Relaxed surfaces of Rh2Te3O9 (Cc)

Miller indices refer to the conventional cell with roughly a = 18.1 Å, b = 5.5 Å, c = 7.6 Å, beta = 92.0°. A slab's termination, or an adsorbate's site, needn't be the most stable one. Unless it was free, the lattice is the bulk crystal's, which may come from another functional.

A (100) slab (18 O, 4 Rh and 6 Te atoms), relaxed in r2SCAN with the first 12 atoms held:
28
Lattice="5.3804 0 0 0 7.4434 0 0 0 23.3743" pbc="T T F"
O 3.41 1.144 9.9
O 1.97 4.866 9.9
Rh 5.229 0.319 10.46
O 0.83 2.131 10.464
Rh 0.152 4.041 10.46
O 4.55 5.853 10.464
O 3.832 3.577 11.405
O 1.548 7.299 11.405
Te 2.4 1.634 11.504
Te 2.98 5.356 11.504
O 4.351 0.329 12.303
O 1.029 4.051 12.303
O 3.816 4.416 6.326
Te 0.007 3.444 6.887
O 4.361 1.53 7.143
Te 5.34 7.051 7.095
O 0.992 5.243 7.229
O 1.919 2.889 7.904
O 3.665 6.605 7.926
Rh 2.848 4.651 8.039
Rh 2.678 1.099 8.059
O 0.835 0.167 8.691
O 4.594 3.763 8.66
O 4.509 5.36 14.027
O 4.703 2.503 14.137
Te 0.416 4.051 14.101
Te 4.62 0.423 14.181
O 2.873 0.421 14.585

A (100) slab (18 O, 4 Rh and 6 Te atoms), relaxed in r2SCAN with the first 11 atoms held:
28
Lattice="5.3804 0 0 0 7.4434 0 0 0 23.3743" pbc="T T F"
O 3.816 4.416 6.308
Te 0.007 3.444 6.868
O 4.361 1.53 7.125
Te 5.34 7.051 7.076
O 0.992 5.243 7.211
O 1.919 2.889 7.886
O 3.665 6.605 7.907
Rh 2.678 1.099 8.04
Rh 2.848 4.651 8.02
O 4.594 3.763 8.642
O 0.835 0.167 8.673
O 3.485 1.147 9.886
O 1.875 4.943 9.857
O 0.872 2.15 10.429
Rh 0.093 4.036 10.433
Rh 5.289 0.341 10.454
O 4.519 5.867 10.45
O 3.7 3.542 11.266
Te 2.903 5.368 11.428
O 1.623 7.307 11.377
Te 2.47 1.664 11.485
O 4.341 0.507 12.236
O 0.981 4.141 12.274
O 4.533 5.482 14.02
Te 4.634 0.516 14.131
O 4.686 2.616 14.129
Te 0.42 4.148 14.085
O 2.897 0.495 14.561

A (100) slab with OH added as an adsorbate (1 H, 19 O, 4 Rh and 6 Te atoms, net moment 1 μB), relaxed in r2SCAN with the first 5 atoms held:
30
Lattice="5.3804 0 0 0 7.4434 0 0 0 23.3743" pbc="T T F"
O 2.873 0.421 6.308
Te 4.62 0.423 6.711
O 4.703 2.503 6.756
Te 0.416 4.051 6.792
O 4.509 5.36 6.866
O 4.379 0.42 8.622
O 0.969 4.026 8.599
Te 2.504 1.571 9.385
Te 2.877 5.289 9.42
O 3.668 3.419 9.595
O 1.687 7.163 9.564
Rh 5.308 0.213 10.419
O 0.868 2.017 10.413
Rh 0.06 3.906 10.415
O 4.494 5.743 10.417
O 3.51 1.093 10.974
O 1.831 4.833 10.989
O 4.556 3.653 12.211
O 0.826 7.408 12.226
Rh 2.626 0.892 12.806
O 1.893 2.733 12.815
Rh 2.764 4.479 12.808
O 3.546 6.444 12.863
O 4.361 1.383 13.703
O 0.976 5.072 13.666
Te 5.262 6.833 13.823
Te 5.313 3.212 13.954
O 3.729 4.175 14.51
O 1.726 0.589 14.566
H 2.286 0.029 15.121

A (100) slab with OH added as an adsorbate (1 H, 19 O, 4 Rh and 6 Te atoms, net moment 1 μB), relaxed in r2SCAN with the first 5 atoms held:
30
Lattice="5.3804 0 0 0 7.4434 0 0 0 23.3743" pbc="T T F"
O 2.873 0.421 6.308
Te 4.62 0.423 6.711
O 4.703 2.503 6.756
Te 0.416 4.051 6.792
O 4.509 5.36 6.866
O 4.378 0.412 8.62
O 0.975 4.034 8.597
Te 2.507 1.566 9.387
Te 2.886 5.284 9.425
O 3.682 3.43 9.584
O 1.683 7.167 9.552
Rh 5.312 0.219 10.415
O 0.878 2.023 10.43
Rh 0.075 3.908 10.418
O 4.515 5.745 10.399
O 3.521 1.104 10.975
O 1.852 4.822 10.997
O 4.585 3.641 12.211
O 0.82 7.413 12.221
Rh 2.625 0.883 12.798
O 1.92 2.739 12.819
Rh 2.799 4.479 12.819
O 3.538 6.452 12.873
O 4.373 1.346 13.695
O 1.035 5.054 13.696
Te 5.225 6.936 13.831
Te 0.023 3.302 13.955
O 3.783 4.224 14.505
O 1.72 0.59 14.563
H 2.236 7.408 15.088

A (100) slab with O added as an adsorbate (19 O, 4 Rh and 6 Te atoms), relaxed in r2SCAN with the first 5 atoms held:
29
Lattice="5.3804 0 0 0 7.4434 0 0 0 23.3743" pbc="T T F"
O 2.873 0.421 6.308
Te 4.62 0.423 6.711
O 4.703 2.503 6.756
Te 0.416 4.051 6.792
O 4.509 5.36 6.866
O 4.379 0.407 8.619
O 0.983 4.035 8.596
Te 2.522 1.555 9.419
Te 2.886 5.28 9.438
O 3.695 3.431 9.589
O 1.685 7.16 9.555
Rh 5.31 0.211 10.416
O 0.868 2.018 10.429
Rh 0.084 3.907 10.417
O 4.524 5.742 10.402
O 3.526 1.085 11.001
O 1.861 4.801 11.009
O 4.61 3.678 12.202
O 0.787 7.379 12.205
O 1.932 2.717 12.815
Rh 2.822 4.52 12.846
Rh 2.56 0.808 12.858
O 3.456 6.452 12.863
O 4.304 1.312 13.735
O 1.099 5.025 13.756
Te 0.082 3.314 13.918
Te 5.299 7.038 13.925
O 1.552 0.558 14.494
O 3.841 4.245 14.496

A (100) slab with O2H added as an adsorbate (1 H, 20 O, 4 Rh and 6 Te atoms, net moment 1 μB), relaxed in r2SCAN with the first 5 atoms held:
31
Lattice="5.3804 0 0 0 7.4434 0 0 0 23.3743" pbc="T T F"
O 2.873 0.421 6.308
Te 4.62 0.423 6.711
O 4.703 2.503 6.756
Te 0.416 4.051 6.792
O 4.509 5.36 6.866
O 4.376 0.419 8.622
O 0.969 4.032 8.598
Te 2.497 1.569 9.383
Te 2.873 5.294 9.412
O 3.664 3.425 9.586
O 1.671 7.166 9.554
Rh 5.3 0.219 10.421
O 0.862 2.023 10.411
Rh 0.053 3.913 10.41
O 4.487 5.748 10.415
O 3.492 1.085 10.969
O 1.826 4.843 10.983
O 4.537 3.645 12.197
O 0.811 7.428 12.247
Rh 2.617 0.92 12.828
O 1.885 2.755 12.805
Rh 2.759 4.493 12.797
O 3.545 6.458 12.859
O 0.948 5.074 13.628
O 4.349 1.407 13.722
Te 5.221 6.829 13.824
Te 5.314 3.236 13.943
O 3.729 4.201 14.5
O 1.744 0.719 14.575
O 2.512 7.432 15.558
H 2.886 0.732 16.054

A (100) slab with O2H added as an adsorbate (1 H, 20 O, 4 Rh and 6 Te atoms, net moment 1 μB), relaxed in r2SCAN with the first 5 atoms held:
31
Lattice="5.3804 0 0 0 7.4434 0 0 0 23.3743" pbc="T T F"
O 2.873 0.421 6.308
Te 4.62 0.423 6.711
O 4.703 2.503 6.756
Te 0.416 4.051 6.792
O 4.509 5.36 6.866
O 4.379 0.418 8.62
O 0.98 4.028 8.595
Te 2.504 1.562 9.387
Te 2.896 5.279 9.428
O 3.695 3.435 9.584
O 1.679 7.17 9.56
Rh 5.308 0.227 10.421
O 0.883 2.027 10.448
Rh 0.089 3.91 10.419
O 4.527 5.748 10.385
O 3.511 1.114 10.973
O 1.866 4.812 11.004
O 4.624 3.667 12.225
O 0.791 7.414 12.24
Rh 2.6 0.877 12.811
Rh 2.821 4.476 12.822
O 3.534 6.452 12.827
O 1.924 2.743 12.851
O 4.351 1.358 13.693
O 1.097 5.057 13.751
Te 5.143 6.981 13.84
Te 0.06 3.343 13.972
O 3.815 4.281 14.507
O 1.763 0.586 14.578
H 2.266 6.239 15.058
O 2.482 7.118 15.432

A (100) slab (18 O, 4 Rh and 6 Te atoms), relaxed in r2SCAN with the first 5 atoms held:
28
Lattice="5.3804 0 0 0 7.4434 0 0 0 23.3743" pbc="T T F"
O 2.873 0.421 6.308
Te 4.62 0.423 6.711
O 4.703 2.503 6.756
Te 0.416 4.051 6.792
O 4.509 5.36 6.866
O 4.355 0.399 8.61
O 0.972 4.041 8.602
Te 2.485 1.57 9.36
Te 2.891 5.271 9.439
O 1.647 7.197 9.479
O 3.68 3.43 9.61
Rh 5.311 0.23 10.393
O 0.883 2.041 10.42
Rh 0.076 3.928 10.44
O 4.512 5.76 10.417
O 3.512 1.04 10.95
O 1.853 4.848 11.006
O 0.884 0.058 12.171
O 4.552 3.659 12.233
Rh 2.71 1.015 12.783
Rh 2.809 4.547 12.847
O 1.906 2.78 12.962
O 3.681 6.51 12.975
O 4.39 1.457 13.716
O 0.964 5.141 13.652
Te 0 6.928 13.762
Te 5.338 3.301 14.002
O 3.77 4.271 14.555
